Relaxed structures: Fm-3m Au(110) on P-4m2 InGaAs2(100) [zincblende (110)]

2 cells of Au(110) on 1 of InGaAs2(100), with [001] along [010]; the film is strained by +2.0% and +0.4% in the plane and −1.4% along its normal. The learned potential PET-MAD placed the film on the substrate, for up to three pairs of terminations. DFT then relaxed up to 6 Å on each side of the interface, with the rest of the substrate held and the rest of the film rigid, and the same atoms of each slab alone.

The strained slab of Fm-3m Au(110) alone (Au16), relaxed in r2SCAN+rVV10:
16
Lattice="4.1287 0 0 0 5.929 0 0 0 23.04" pbc="T T F"
Au 2.057 0.08 6.606
Au 2.057 3.043 6.606
Au 4.122 1.561 7.826
Au 4.122 4.526 7.825
Au 2.059 0.077 9.403
Au 2.058 3.042 9.403
Au 4.123 1.559 10.768
Au 4.123 4.524 10.768
Au 2.058 0.075 12.254
Au 2.058 3.04 12.254
Au 4.121 1.557 13.638
Au 4.121 4.521 13.638
Au 2.058 0.072 15.221
Au 2.058 3.036 15.221
Au 4.124 1.554 16.432
Au 4.124 4.518 16.432

The interface (As12Au16Ga6In6), relaxed in r2SCAN+rVV10:
40
Lattice="4.1287 0 0 0 5.929 0 0 0 48" pbc="T T F"
As 2.058 4.101 6.554
In 4.123 5.509 7.193
As 0 1.605 8.801
Ga 2.066 2.978 8.754
As 2.065 4.307 10.87
In 0.001 5.923 10.893
As 0 1.602 12.942
Ga 2.064 2.965 12.942
In 0 0 15.007
As 2.064 4.327 15.007
As 0 1.602 17.071
Ga 2.064 2.965 17.071
In 0 0 19.135
As 2.064 4.327 19.135
As 0 1.602 21.2
Ga 2.064 2.965 21.2
In 0 0 23.264
As 2.064 4.327 23.264
As 4.121 1.588 25.342
Ga 2.058 2.951 25.325
As 2.033 4.293 27.405
In 4.093 5.876 27.382
Ga 2.108 2.883 29.424
As 0.06 1.495 29.506
Au 3.46 3.386 31.503
Au 3.573 0.264 31.562
Au 1.477 1.798 32.874
Au 1.487 4.727 32.88
Au 3.554 0.221 34.356
Au 3.574 3.189 34.382
Au 1.511 1.679 35.778
Au 1.485 4.66 35.788
Au 3.558 0.199 37.241
Au 3.558 3.164 37.241
Au 1.494 1.681 38.624
Au 1.494 4.645 38.624
Au 3.559 0.196 40.207
Au 3.559 3.16 40.207
Au 1.496 1.678 41.419
Au 1.496 4.642 41.419
